Relaxed crystal structures

LiCoSiO4 (Imma), relaxed in r2SCAN:
{"group": "Imma", "cell": {"a": 5.422, "b": 5.653, "c": 7.835}, "sites": [["Li", "4e", 0, 0.25, 0.3741], ["Co", "4a", 0, 0, 0], ["Si", "4d", 0.25, 0.25, 0.75], ["O", "8h", 0, 0.9628, 0.2439], ["O", "8i", 0.232, 0.25, 0.9743]]}

LiLaSi2O6 (C2/c), relaxed in r2SCAN:
{"group": "C2/c", "cell": {"a": 9.975, "b": 9.541, "c": 5.153, "beta": 104.97}, "sites": [["Li", "4e", 0, 0.9345, 0.25], ["La", "4e", 0, 0.2874, 0.25], ["Si", "8f", 0.2794, 0.0895, 0.2107], ["O", "8f", 0.1144, 0.0871, 0.1366], ["O", "8f", 0.3529, 0.2358, 0.306], ["O", "8f", 0.3447, 0.0203, 0.9719]]}

LiYSi2O6 (C2/c), relaxed in r2SCAN:
{"group": "C2/c", "cell": {"a": 9.676, "b": 10.003, "c": 4.869, "beta": 102.55}, "sites": [["Li", "4e", 0, 0.9487, 0.25], ["Y", "4e", 0, 0.2669, 0.25], ["Si", "8f", 0.2865, 0.0834, 0.18], ["O", "8f", 0.1167, 0.0915, 0.1246], ["O", "8f", 0.366, 0.2105, 0.3301], ["O", "8f", 0.3405, 0.052, 0.8824]]}

NaLaSi2O6 (C2/c), relaxed in r2SCAN:
{"group": "C2/c", "cell": {"a": 10.241, "b": 9.808, "c": 5.18, "beta": 101.35}, "sites": [["Na", "4e", 0, 0.9156, 0.25], ["La", "4e", 0, 0.2948, 0.25], ["Si", "8f", 0.2841, 0.0906, 0.2284], ["O", "8f", 0.1263, 0.1024, 0.171], ["O", "8f", 0.3663, 0.2255, 0.3203], ["O", "8f", 0.3402, 0.0238, 0.9717]]}
